Relaxed surfaces of Cu2AsNaSe4 (I-42m)

Miller indices refer to the conventional cell with roughly a = 6.1 Å, c = 10.0 Å. A slab's termination, or an adsorbate's site, needn't be the most stable one. Unless it was free, the lattice is the bulk crystal's, which may come from another functional.

A (103) slab (12 As, 24 Cu, 12 Na and 48 Se atoms), relaxed in r2SCAN+rVV10:
96
Lattice="6.0813 0 0 0 20.8135 0 0 0 32.3822" pbc="T T F"
As 6.003 20.762 7.471
Se 4.514 1.679 7.847
Se 2.142 11.799 8.374
Se 4.3 5.349 8.49
Se 1.701 16.04 8.533
Cu 2.775 13.981 8.755
Cu 5.627 3.443 8.955
Na 5.374 7.888 9.349
Na 3.148 18.423 9.287
Se 1.282 20.572 9.336
Se 4.002 10.429 9.366
Cu 0.081 11.68 9.619
Se 4.977 13.753 9.598
Cu 3.187 1.315 9.808
Se 1.559 3.068 10.035
As 2.869 5.089 10.31
As 0.288 15.51 10.31
Se 1.656 7.105 10.774
Cu 3.079 9.125 11.137
Se 4.993 17.305 11.111
Cu 0.049 19.427 11.126
Se 1.071 10.438 11.416
Na 3.075 12.504 11.403
Se 4.659 0.473 11.483
Se 4.249 4.813 12.232
Se 1.521 14.831 12.245
Cu 0.037 6.446 12.432
Se 2.01 18.712 12.383
Na 0.044 2.775 12.486
Cu 3.119 16.569 12.581
Se 4.53 8.256 12.857
As 3.271 20.545 13.264
As 5.86 10.16 13.362
Se 4.627 12.143 13.753
Cu 3.087 3.622 13.962
Cu 0.076 14.032 14.004
Se 1.914 1.491 14.088
Se 1.293 5.253 14.167
Na 0.284 17.71 14.344
Se 4.444 15.694 14.393
Na 2.721 7.595 14.963
Se 4.587 19.839 15.103
Se 1.161 9.907 15.288
Cu 3.085 11.481 15.449
Cu 6.078 0.852 15.517
Se 4.745 2.874 15.588
Se 1.677 13.428 15.703
As 0.001 4.771 16.119
As 3.042 15.279 16.263
Se 4.718 6.622 16.679
Se 1.704 17.176 16.794
Cu 0.044 8.57 16.933
Cu 3.037 19.198 16.865
Se 4.202 10.143 17.095
Se 1.546 0.211 17.279
Na 5.761 12.455 17.419
Na 3.325 2.34 18.038
Se 1.403 4.357 17.99
Se 4.334 14.798 18.215
Se 4.955 18.559 18.294
Cu 3.117 6.018 18.379
Cu 0.047 16.428 18.421
Se 1.586 7.907 18.629
As 2.819 9.89 19.021
As 0.231 20.319 19.118
Se 1.489 11.794 19.525
Cu 0.078 3.481 19.801
Na 3.085 17.275 19.896
Se 5.051 1.338 19.999
Cu 3.078 13.604 19.95
Se 4.562 5.219 20.138
Se 1.208 15.237 20.151
Se 1.618 19.577 20.899
Na 0.034 7.546 20.979
Se 4.111 9.612 20.967
Cu 0.038 10.925 21.245
Cu 3.09 0.623 21.256
Se 1.953 2.745 21.271
Se 4.697 12.945 21.608
As 3.328 4.54 22.072
As 5.91 14.962 22.072
Se 4.599 16.982 22.348
Cu 0.146 18.735 22.574
Se 1.936 6.298 22.785
Cu 3.122 8.37 22.764
Se 0.961 9.621 23.016
Na 2.333 12.162 23.033
Se 4.323 20.291 23.046
Na 0.107 1.627 23.095
Cu 2.586 16.607 23.427
Cu 5.816 6.069 23.627
Se 4.742 4.01 23.849
Se 1.259 14.701 23.892
Se 5.183 8.251 24.009
Se 1.474 18.371 24.535
As 2.962 20.101 24.911

A (103) slab (12 As, 24 Cu, 12 Na and 48 Se atoms), relaxed in r2SCAN+rVV10:
96
Lattice="6.0813 0 0 0 20.8135 0 0 0 32.3822" pbc="T T F"
As 5.948 20.686 7.485
Se 4.506 1.654 7.834
Se 2.144 11.825 8.413
Se 4.293 5.326 8.474
Se 1.749 16.078 8.572
Cu 2.799 14.007 8.773
Cu 5.62 3.417 8.935
Na 5.34 7.862 9.333
Na 3.234 18.492 9.259
Se 1.268 20.546 9.331
Se 3.996 10.43 9.372
Se 5.023 13.757 9.534
Cu 0.059 11.647 9.651
Cu 3.171 1.293 9.79
Se 1.55 3.053 10.018
As 2.862 5.074 10.293
As 0.306 15.518 10.314
Se 1.645 7.097 10.732
Cu 3.069 9.1 11.135
Se 4.988 17.291 11.129
Cu 0.041 19.415 11.12
Na 3.136 12.545 11.4
Se 4.644 0.458 11.472
Se 1.12 10.491 11.462
Se 4.232 4.828 12.233
Se 1.516 14.816 12.254
Cu 0.061 6.423 12.414
Se 2.005 18.703 12.384
Na 0.023 2.77 12.461
Cu 3.104 16.563 12.593
Se 4.566 8.25 12.818
As 3.265 20.535 13.263
As 5.87 10.163 13.366
Se 4.628 12.136 13.774
Cu 3.102 3.597 13.957
Cu 0.074 14.027 14.018
Se 1.898 1.483 14.065
Se 1.284 5.217 14.15
Na 0.257 17.703 14.327
Se 4.427 15.676 14.401
Na 2.723 7.559 14.87
Se 4.584 19.844 15.107
Se 1.179 9.875 15.277
Cu 6.079 0.855 15.514
Cu 3.068 11.481 15.457
Se 4.732 2.867 15.605
Se 1.657 13.419 15.728
As 6.065 4.774 16.107
As 3.024 15.276 16.275
Se 4.697 6.631 16.654
Se 1.691 17.183 16.778
Cu 0.027 8.569 16.925
Cu 3.039 19.195 16.869
Se 4.219 10.175 17.105
Se 1.543 0.206 17.275
Na 5.764 12.491 17.512
Se 1.386 4.374 17.981
Na 3.298 2.347 18.056
Se 4.325 14.833 18.232
Se 4.939 18.567 18.317
Cu 3.114 6.023 18.364
Cu 0.062 16.453 18.425
Se 1.587 7.914 18.608
As 2.83 9.887 19.016
As 0.224 20.328 19.12
Se 1.526 11.8 19.565
Cu 0.063 3.487 19.79
Na 3.063 17.281 19.921
Se 5.046 1.347 19.998
Cu 3.102 13.627 19.968
Se 4.556 5.234 20.129
Se 1.192 15.222 20.149
Se 4.161 9.559 20.92
Se 1.603 19.592 20.911
Na 0.096 7.505 20.983
Cu 0.028 10.951 21.247
Cu 3.082 0.635 21.263
Se 1.947 2.76 21.253
Se 4.686 12.953 21.65
As 3.347 4.532 22.068
As 5.903 14.976 22.089
Se 4.591 16.997 22.365
Cu 0.13 18.757 22.593
Cu 3.099 8.404 22.731
Se 1.983 6.293 22.848
Se 0.956 9.62 23.011
Na 2.299 12.189 23.049
Na 0.193 1.558 23.123
Se 4.309 20.318 23.051
Cu 2.579 16.633 23.447
Cu 5.839 6.043 23.61
Se 4.79 3.972 23.81
Se 1.252 14.725 23.908
Se 5.185 8.225 23.969
Se 1.465 18.396 24.548
As 2.907 20.178 24.897

A (211) slab (4 As, 8 Cu, 4 Na and 16 Se atoms), relaxed in r2SCAN+rVV10 with the first 13 atoms held:
32
Lattice="6.6016 0 0 -1.8016 10.6911 0 0 0 24.7059" pbc="T T F"
Se 1.143 3.805 10.437
Cu 1.499 9.826 10.734
Se 1.088 0.095 10.873
As 0.999 5.974 11.39
Se 5.281 6.433 11.592
Cu 0.5 2.122 12.047
Se 4.889 2.874 12.659
Na 4.8 8.962 12.703
Se 2.143 9.78 13.062
Cu 4.3 5.11 13.359
Se 2.088 6.069 13.498
As 3.8 1.258 14.015
Se 1.48 1.716 14.216
Se 0.851 1.732 7.473
Na 0.631 7.27 7.525
Se 4.77 8.707 7.819
Se 5.109 5.292 7.877
Cu -0.011 3.673 8.4
As 6.442 0.127 8.83
Se 4.195 0.628 9.126
Cu 4.37 6.949 9.435
Na 3.96 3.439 9.842
Se 2.08 7.604 9.983
Cu 1.582 8.13 14.721
Cu 0.233 0.144 15.427
Se 5.529 5.215 15.425
Se -0.706 8.696 15.369
Na 1.811 4.395 15.801
Cu 5.095 3.14 16.119
Se 4.753 0.921 16.215
Se 2.554 7.234 16.675
As 4.889 7.079 16.868

A (111) slab (6 As, 12 Cu, 6 Na and 24 Se atoms), relaxed in r2SCAN+rVV10 with the first 19 atoms held:
48
Lattice="8.6003 0 0 -4.3002 10.9017 0 0 0 26.3466" pbc="T T F"
As 0 6.299 11.034
Na 4.3 6.299 11.034
Se 4.3 2.268 11.361
Se 0 2.064 11.837
Cu 2.15 3.149 12.021
Cu 6.45 3.149 12.021
Se -2.409 9.584 12.444
Se 2.409 9.584 12.444
As 0 0 13.009
Na 4.3 0 13.009
Se 0 6.871 13.337
Se 4.3 6.667 13.813
Cu -2.15 7.752 13.997
Cu 2.15 7.752 13.997
Se 2.409 3.285 14.419
Se 6.191 3.285 14.419
Na 0 4.603 14.985
As 4.3 4.603 14.985
Se 0 0.572 15.313
Se 0 4.224 7.399
Se 4.3 3.573 7.829
Cu 2.054 4.214 8.355
Cu 6.546 4.214 8.355
Se 2.412 0.273 8.567
Se 6.188 0.273 8.567
Na 0 1.722 8.897
As 4.3 1.507 9.083
Se 4.3 8.648 9.275
Se 0 8.3 9.761
Cu -2.206 9.289 10.067
Cu 2.206 9.289 10.067
Se -1.935 4.974 10.564
Se 1.935 4.974 10.564
Se 4.3 0.274 15.818
Cu 2.156 1.427 15.953
Cu 6.445 1.427 15.953
Se -1.958 8.093 16.371
Se 1.958 8.093 16.371
As 0 9.215 17.238
Se 4.3 5.114 17.315
Cu -2.014 5.93 17.281
Cu 2.014 5.93 17.281
Na 4.3 9.743 17.583
Se 0 4.897 17.864
Se 1.779 1.364 18.309
Se 6.821 1.364 18.309
Na 4.3 2.459 18.288
As 0 2.715 19.091

A (103) slab (4 As, 8 Cu, 4 Na and 16 Se atoms), relaxed in r2SCAN+rVV10 with the first 13 atoms held:
32
Lattice="6.0813 0 0 -3.0407 10.4067 0 0 0 25.9146" pbc="T T F"
Se 4.378 0.227 10.75
Na 0 2.411 11.187
Se 4.378 4.594 11.624
Cu 0 6.282 11.919
Se -1.337 8.29 12.037
As 0 10.152 12.651
Se 1.703 1.608 13.264
Cu 3.041 3.616 13.382
Se 1.337 5.304 13.677
Na 3.041 7.487 14.114
Se 1.337 9.67 14.551
Cu 0 0.951 14.846
Se 4.744 2.959 14.964
Se 5.127 1.366 7.707
Se -1.479 5.558 7.924
Cu -0.358 3.524 8.201
Se -2.083 10.346 8.54
Na -0.32 8.061 8.831
Cu 3.034 1.162 8.96
Se 1.816 3.243 9.078
As 3.129 5.111 9.67
Se 1.819 6.988 10.355
Cu 3.134 9.077 10.36
As 0.032 4.795 15.611
Se -1.333 6.694 16.215
Cu 0.081 8.618 16.267
Se -1.849 10.164 16.574
Na 2.98 1.943 16.913
Cu 2.676 6.3 17.163
Se 1.409 4.328 17.433
Se 1.521 8.119 18.117
As 2.743 10.075 18.355

A (305) slab (16 As, 32 Cu, 16 Na and 64 Se atoms), relaxed in r2SCAN+rVV10 with the first 46 atoms held:
128
Lattice="6.0813 0 0 0 42.7525 0 0 0 26.2199" pbc="T T F"
Se 4.744 9.001 11.052
Se 1.703 30.378 11.052
Cu 0 3.119 11.329
Cu 3.041 24.495 11.329
Se 4.378 1.416 11.508
Se 1.337 22.792 11.508
Na 3.041 20.572 11.685
Na 0 41.948 11.685
Se 1.337 18.352 11.862
Se 4.378 39.729 11.862
Cu 3.041 16.649 12.041
Cu 0 38.025 12.041
Se 1.703 10.767 12.317
Se 4.744 32.143 12.317
As 3.041 12.726 12.397
As 0 34.102 12.397
Se 1.703 14.685 12.477
Se 4.744 36.061 12.477
Cu 3.041 8.803 12.754
Cu 0 30.179 12.754
Se 1.337 7.099 12.933
Se 4.378 28.475 12.933
Na 3.041 4.88 13.11
Na 0 26.256 13.11
Se 1.337 2.66 13.287
Se 4.378 24.036 13.287
Cu 3.041 0.956 13.466
Cu 0 22.333 13.466
Se 4.744 16.45 13.742
Se 1.703 37.826 13.742
As 0 18.41 13.822
As 3.041 39.786 13.822
Se 4.744 20.369 13.902
Se 1.703 41.745 13.902
Cu 0 14.486 14.179
Cu 3.041 35.863 14.179
Se 4.378 12.783 14.358
Se 1.337 34.159 14.358
Na 0 10.563 14.535
Na 3.041 31.939 14.535
Se 4.378 8.344 14.712
Se 1.337 29.72 14.712
Cu 0 6.64 14.891
Cu 3.041 28.016 14.891
Se 4.744 0.758 15.167
Se 1.703 22.134 15.167
Se 5.19 36.363 7.644
Se 4.477 1.299 7.684
Se 2.148 15.049 7.677
Se 1.554 22.849 7.793
As 0.19 38.43 8.014
As 3.209 17.119 8.064
Na 5.333 4.015 8.162
Se 1.559 18.838 8.242
Se 4.573 40.108 8.165
Cu 2.634 20.897 8.445
Cu 5.678 42.147 8.414
Se 0.828 11.934 8.511
Se 3.883 33.305 8.529
Se 1.409 7.051 9.049
Cu 2.725 13.237 8.993
Cu 5.798 34.59 8.997
Se 4.512 28.458 9.137
Na 2.65 9.86 9.242
Na 5.7 31.189 9.208
Se 4.767 20.698 9.366
Se 4.561 24.56 9.449
Se 1.695 41.985 9.378
As 3.05 1.241 9.517
Se 1.63 3.193 9.499
As 0.028 22.741 9.502
Cu 2.683 5.249 9.85
Na 0.19 14.771 9.801
Cu 5.712 26.541 9.821
Na 3.255 36.153 9.794
Cu 5.975 18.747 9.975
Cu 2.962 40.035 9.956
Se 4.4 16.962 10.12
Se 1.342 38.301 10.103
Cu 0.106 10.946 10.521
Se 4.448 12.615 10.456
Cu 3.149 32.3 10.527
Se 1.426 33.999 10.47
Se 4.759 5.055 10.846
Se 1.706 26.418 10.846
As 0.028 7.074 10.947
As 3.053 28.413 10.937
As 0.013 2.723 15.283
As 3.069 24.061 15.273
Se 4.747 4.717 15.374
Se 1.718 26.081 15.374
Cu 3.147 20.189 15.699
Se 4.466 39.889 15.75
Cu 0.109 41.588 15.693
Se 1.407 18.52 15.764
Se 1.36 14.173 16.1
Se 4.383 35.587 16.117
Cu 2.934 12.388 16.245
Cu 6.002 33.853 16.264
Cu 2.671 4.594 16.399
Na 3.231 16.364 16.419
Cu 5.723 25.886 16.37
Na 0.215 37.735 16.426
As 3.069 8.394 16.718
Se 4.671 27.942 16.72
As 0.01 29.894 16.702
Se 1.52 6.575 16.771
Se 4.736 31.903 16.842
Se 1.727 10.438 16.854
Na 5.691 21.276 16.977
Na 2.659 42.699 17.012
Se 1.471 2.678 17.083
Cu 5.765 17.898 17.227
Se 4.45 24.084 17.171
Cu 2.757 39.298 17.223
Se 3.869 19.201 17.709
Se 0.843 40.582 17.691
Cu 5.675 10.238 17.775
Cu 2.637 31.741 17.806
Se 4.599 12.297 17.978
Na 2.292 27.12 18.058
Se 1.533 33.78 18.055
As 0.168 14.016 18.156
As 3.231 35.458 18.206
Se 4.595 8.287 18.427
Se 5.189 16.086 18.543
Se 1.436 29.836 18.536
Se 2.15 37.525 18.576

A (305) slab (16 As, 32 Cu, 16 Na and 64 Se atoms), relaxed in r2SCAN+rVV10 with the first 46 atoms held:
128
Lattice="6.0813 0 0 0 42.7525 0 0 0 26.2199" pbc="T T F"
Se 4.744 9.001 11.052
Se 1.703 30.378 11.052
Cu 0 3.119 11.329
Cu 3.041 24.495 11.329
Se 4.378 1.416 11.508
Se 1.337 22.792 11.508
Na 3.041 20.572 11.685
Na 0 41.948 11.685
Se 1.337 18.352 11.862
Se 4.378 39.729 11.862
Cu 3.041 16.649 12.041
Cu 0 38.025 12.041
Se 1.703 10.767 12.317
Se 4.744 32.143 12.317
As 3.041 12.726 12.397
As 0 34.102 12.397
Se 1.703 14.685 12.477
Se 4.744 36.061 12.477
Cu 3.041 8.803 12.754
Cu 0 30.179 12.754
Se 1.337 7.099 12.933
Se 4.378 28.475 12.933
Na 3.041 4.88 13.11
Na 0 26.256 13.11
Se 1.337 2.66 13.287
Se 4.378 24.036 13.287
Cu 3.041 0.956 13.466
Cu 0 22.333 13.466
Se 4.744 16.45 13.742
Se 1.703 37.826 13.742
As 0 18.41 13.822
As 3.041 39.786 13.822
Se 4.744 20.369 13.902
Se 1.703 41.745 13.902
Cu 0 14.486 14.179
Cu 3.041 35.863 14.179
Se 4.378 12.783 14.358
Se 1.337 34.159 14.358
Na 0 10.563 14.535
Na 3.041 31.939 14.535
Se 4.378 8.344 14.712
Se 1.337 29.72 14.712
Cu 0 6.64 14.891
Cu 3.041 28.016 14.891
Se 4.744 0.758 15.167
Se 1.703 22.134 15.167
Se 4.484 1.332 7.682
Se 2.119 15.11 7.711
Se 5.171 36.433 7.673
Se 1.554 22.864 7.797
As 3.276 17.147 8.013
As 0.242 38.475 7.977
Na 5.356 4.047 8.145
Se 1.581 18.844 8.21
Se 4.593 40.137 8.154
Cu 2.636 20.912 8.438
Cu 5.689 42.178 8.402
Se 0.82 11.955 8.54
Se 3.868 33.334 8.57
Se 1.414 7.064 9.047
Cu 2.717 13.27 8.995
Cu 5.785 34.629 8.997
Se 4.523 28.476 9.138
Na 2.656 9.889 9.243
Na 5.704 31.227 9.213
Se 4.768 20.693 9.366
Se 1.699 41.997 9.375
As 3.055 1.252 9.514
Se 1.631 3.203 9.507
As 0.022 22.742 9.504
Se 4.563 24.57 9.454
Cu 2.687 5.258 9.844
Na 0.195 14.82 9.827
Cu 5.715 26.553 9.817
Na 3.261 36.205 9.814
Cu 6.018 18.729 9.942
Cu 2.989 40.034 9.932
Se 4.394 16.997 10.125
Se 1.336 38.339 10.109
Se 4.454 12.646 10.449
Cu 0.081 10.947 10.542
Se 1.431 34.033 10.459
Cu 3.116 32.302 10.554
Se 4.762 5.059 10.841
Se 1.71 26.424 10.841
As 0.035 7.077 10.943
As 3.062 28.417 10.934
As 0.021 2.718 15.286
As 3.075 24.058 15.277
Se 4.75 4.712 15.379
Se 1.722 26.076 15.379
Cu 3.121 20.188 15.678
Cu 0.076 41.586 15.666
Se 1.413 18.489 15.771
Se 4.472 39.855 15.761
Se 1.353 14.138 16.094
Se 4.376 35.549 16.111
Cu 2.977 12.406 16.278
Cu 6.03 33.854 16.288
Cu 2.675 4.582 16.403
Na 3.235 16.316 16.393
Cu 5.727 25.877 16.375
Na 0.22 37.683 16.406
As 3.063 8.394 16.716
Se 4.671 27.932 16.713
As 0.014 29.883 16.706
Se 1.522 6.565 16.766
Se 4.74 31.891 16.845
Se 1.728 10.442 16.854
Na 5.697 21.246 16.976
Na 2.663 42.661 17.007
Se 1.483 2.66 17.082
Cu 5.758 17.866 17.225
Se 4.455 24.072 17.173
Cu 2.744 39.259 17.223
Se 3.86 19.18 17.68
Se 0.827 40.554 17.65
Cu 5.677 10.224 17.782
Cu 2.648 31.71 17.818
Se 4.621 12.292 18.01
Na 2.315 27.088 18.074
Se 1.552 33.751 18.066
As 0.236 13.988 18.207
As 3.283 35.413 18.243
Se 4.594 8.272 18.423
Se 5.16 16.025 18.509
Se 1.444 29.804 18.538
Se 2.13 37.455 18.547

A (305) slab (8 As, 16 Cu, 8 Na and 32 Se atoms), relaxed in r2SCAN+rVV10 with the first 23 atoms held:
64
Lattice="6.0813 0 0 -3.0407 21.3763 0 0 0 26.0426" pbc="T T F"
As 0 7.042 10.972
Se 4.744 9.001 11.052
Cu 0 3.119 11.329
Se 4.378 1.416 11.508
Na 3.041 20.572 11.685
Se 1.337 18.352 11.862
Cu 3.041 16.649 12.041
Se 1.703 10.767 12.317
As 3.041 12.726 12.397
Se 1.703 14.685 12.477
Cu 3.041 8.803 12.754
Se 1.337 7.099 12.933
Na 3.041 4.88 13.11
Se 1.337 2.66 13.287
Cu 3.041 0.956 13.466
Se -1.337 16.45 13.742
As 0 18.41 13.822
Se -1.337 20.369 13.902
Cu 0 14.486 14.179
Se -1.703 12.783 14.358
Na 0 10.563 14.535
Se 4.378 8.344 14.712
Cu 0 6.64 14.891
Se 2.151 14.961 7.624
Se 4.474 1.275 7.691
As 3.229 17.025 8.015
Na 5.313 3.998 8.176
Se 1.532 18.703 8.169
Cu 2.632 20.743 8.418
Se 0.837 11.893 8.49
Cu 2.745 13.181 8.974
Se 1.366 7.007 9.058
Na 2.621 9.789 9.251
Se -1.35 20.581 9.378
As 3.044 1.215 9.523
Se 1.619 3.164 9.487
Na 0.218 14.737 9.781
Cu 2.658 5.219 9.854
Cu -0.086 18.631 9.957
Se -1.695 16.889 10.1
Cu 0.119 10.945 10.518
Se -1.631 12.598 10.46
Se 4.731 5.029 10.857
Se 4.806 0.716 15.21
As 0.029 2.709 15.297
Se 4.758 4.707 15.375
Se 1.426 18.506 15.748
Cu 3.198 20.165 15.721
Se 1.362 14.17 16.1
Cu 2.939 12.387 16.245
Cu 2.686 4.598 16.404
Na 3.246 16.347 16.434
As 3.067 8.392 16.719
Se 1.522 6.572 16.772
Se 1.728 10.437 16.852
Na -0.362 21.301 17.029
Se 1.501 2.673 17.082
Cu -0.272 17.874 17.223
Se -2.175 19.159 17.715
Cu -0.405 10.238 17.774
Se -1.479 12.3 17.98
As 0.179 14.009 18.16
Se 4.593 8.29 18.428
Se -0.864 16.088 18.56

A (305) slab (8 As, 16 Cu, 8 Na and 32 Se atoms), relaxed in r2SCAN+rVV10 with the first 23 atoms held:
64
Lattice="6.0813 0 0 -3.0407 21.3763 0 0 0 26.0426" pbc="T T F"
As 0 7.042 10.972
Se 4.744 9.001 11.052
Cu 0 3.119 11.329
Se 4.378 1.416 11.508
Na 3.041 20.572 11.685
Se 1.337 18.352 11.862
Cu 3.041 16.649 12.041
Se 1.703 10.767 12.317
As 3.041 12.726 12.397
Se 1.703 14.685 12.477
Cu 3.041 8.803 12.754
Se 1.337 7.099 12.933
Na 3.041 4.88 13.11
Se 1.337 2.66 13.287
Cu 3.041 0.956 13.466
Se -1.337 16.45 13.742
As 0 18.41 13.822
Se -1.337 20.369 13.902
Cu 0 14.486 14.179
Se -1.703 12.783 14.358
Na 0 10.563 14.535
Se 4.378 8.344 14.712
Cu 0 6.64 14.891
Se 4.48 1.315 7.688
Se 2.13 15.035 7.664
As 3.285 17.076 7.978
Na 5.338 4.038 8.161
Se 1.555 18.738 8.158
Cu 2.641 20.783 8.404
Se 0.832 11.911 8.523
Cu 2.737 13.219 8.975
Se 1.366 7.017 9.058
Na 2.625 9.815 9.251
Se -1.345 20.593 9.371
As 3.048 1.227 9.518
Se 1.619 3.173 9.493
Na 0.22 14.786 9.804
Cu 2.659 5.229 9.851
Cu -0.057 18.631 9.932
Se -1.7 16.929 10.108
Cu 0.089 10.944 10.538
Se -1.626 12.63 10.452
Se 4.73 5.03 10.853
Se 4.792 0.719 15.205
As 0.031 2.703 15.296
Se 4.759 4.702 15.377
Cu 3.164 20.165 15.697
Se 1.429 18.475 15.76
Se 1.354 14.125 16.092
Cu 2.98 12.397 16.276
Cu 2.687 4.582 16.406
Na 3.247 16.295 16.398
As 3.062 8.386 16.719
Se 1.523 6.558 16.767
Se 1.728 10.434 16.856
Na -0.359 21.269 17.033
Se 1.505 2.655 17.082
Cu -0.278 17.824 17.222
Se -2.179 19.133 17.674
Cu -0.404 10.206 17.783
Se -1.458 12.276 18.009
As 0.242 13.964 18.207
Se 4.592 8.259 18.427
Se -0.908 16.005 18.518

A (215) slab (7 As, 14 Cu, 7 Na and 28 Se atoms), relaxed in r2SCAN+rVV10 with the first 21 atoms held:
56
Lattice="10.8419 0 0 -2.3141 10.592 0 0 0 26.0211" pbc="T T F"
Cu 0.304 1.501 10.949
Se 2.573 7.635 11.151
Se 4.107 4.234 11.359
Na 0 8.729 11.352
Cu 2.01 5.365 11.755
Se 6.183 1.028 12.249
As 4.02 2.001 12.159
Se 6.018 8.563 12.262
Cu 3.715 9.229 12.562
Se 8.299 4.771 12.765
Se 9.832 1.37 12.972
Na 5.725 5.865 12.965
Cu 7.735 2.501 13.369
As 7.431 9.729 13.772
Se 0.901 5.7 13.876
Se -1.248 8.756 13.862
Cu 9.441 6.366 14.175
Se 3.182 1.908 14.378
Na 0.609 3.002 14.578
Se 2.402 9.099 14.585
Cu 0.304 10.23 14.982
Se 1.858 6.489 7.599
Se 4.766 2.399 7.927
Se -0.68 9.856 7.964
Se 3.328 9.933 8.109
Na 2.329 3.741 8.445
Cu 0.023 7.681 8.352
Cu 3.595 0.481 8.654
Se 5.553 6.708 8.918
As 3.367 7.712 8.901
Se 7.692 3.579 9.075
Cu 5.402 4.245 9.303
Se 8.215 10.312 9.409
Na 7.562 0.78 9.662
Se 9.163 7.007 9.825
Cu 7.102 8.249 10.078
As 9.081 4.751 10.507
Se 0.458 3.869 10.635
Se 2.57 0.852 10.771
As 2.322 6.852 15.403
Se 4.532 5.895 15.519
Se 6.743 2.789 15.554
Cu 4.451 3.504 15.697
Cu 6.267 7.35 16.024
Se 6.376 9.712 15.965
Se 8.244 6.143 16.237
Na 5.875 0.273 16.459
Cu 10.137 0.783 16.764
Se 1.536 0.083 17.079
Se 10.077 3.052 17.189
As 7.825 4.018 17.282
Cu 1.09 4.404 17.473
Na -0.946 7.931 17.51
Se 1.572 6.699 17.621
Se 3.199 3.372 17.792
As 3.13 1.165 18.412

A (321) slab (7 As, 14 Cu, 7 Na and 28 Se atoms), relaxed in r2SCAN+rVV10 with the first 21 atoms held:
56
Lattice="6.6016 0 0 -0.8022 16.8709 0 0 0 26.0469" pbc="T T F"
Se 3.142 16.639 10.964
Cu 1.499 8.917 11.152
As 3.8 2.059 11.568
Se 5.888 9.754 11.641
Se 1.48 2.543 11.696
Cu 5.3 12.072 11.984
Se 3.087 13.041 11.972
Na 0.999 5.214 12.4
Se 4.944 6.078 12.627
Cu 2.499 15.227 12.816
As 4.8 8.369 13.231
Se 0.286 16.064 13.304
Se 2.48 8.853 13.359
Cu 0.5 1.511 13.647
Se 4.889 2.48 13.635
Na 1.999 11.524 14.063
Se 5.943 12.388 14.291
Cu 4.3 4.666 14.479
As 5.799 14.679 14.895
Se 2.088 5.503 14.967
Se 3.479 15.163 15.022
Na 3.498 2.413 7.567
Se 1.15 4.023 7.654
Se 1.137 0.714 8.056
As 0.971 6.328 8.085
Se 2.687 14.149 8.135
Se 5.277 6.675 8.385
Cu 4.761 13.833 8.963
Cu 1.955 16.269 8.973
Na 4.347 9.155 9.306
Se 1.774 10.448 9.297
Cu 0.544 2.601 9.443
Se 4.874 3.419 9.903
As 1.899 12.694 9.918
Se 2.067 6.766 10.223
Cu 4.27 5.738 10.322
Se -0.235 13.599 10.511
Na -0.573 16.59 10.593
Cu 1.514 7.858 15.325
Se 5.873 8.776 15.32
Se 1.348 1.859 15.795
Na 4.078 0.951 16.036
Cu 5.206 10.983 16.111
Cu 2.165 13.885 16.504
As 1.093 4.108 16.615
Se 5.393 4.842 16.656
Se 2.998 11.734 16.726
Se 0.138 14.962 17.059
Cu 0.31 0.375 17.282
Se 2.226 8.08 17.58
Cu 4.238 3.309 17.992
Na 5.231 7.839 17.972
Se -0.409 10.755 18.25
As 1.882 10.277 18.352
Se 5.382 1.444 18.552
Se 2.175 4.229 18.633

A (110) slab (3 As, 6 Cu, 3 Na and 12 Se atoms), relaxed in r2SCAN+rVV10 with the first 8 atoms held:
24
Lattice="6.6016 0 0 -0.9994 6.5255 0 0 0 25.8292" pbc="T T F"
Na 0 0 11.71
Se 0.481 2.762 11.71
As 2.801 3.263 11.71
Se 2.945 5.632 11.71
Se 3.889 2.329 13.601
Cu 3.301 0 13.86
Cu -0.5 3.263 13.86
Se 0.089 5.591 14.119
As 6.567 0.03 7.236
Na 3.031 3.065 7.238
Se 0.131 2.384 7.451
Se 3.265 6.035 7.451
Se 0.016 5.653 9.24
Cu -0.496 3.326 9.535
Cu 2.239 6.512 9.535
Se 3.927 2.296 9.833
Se 0.294 2.359 15.919
Se 3.315 5.878 15.919
As -0.979 6.508 16.041
Na 3.059 3.041 16.29
Cu 3.139 0.284 17.735
Cu 5.796 3.38 17.735
Se 0.029 5.642 18.004
Se 4.189 2.071 18.699
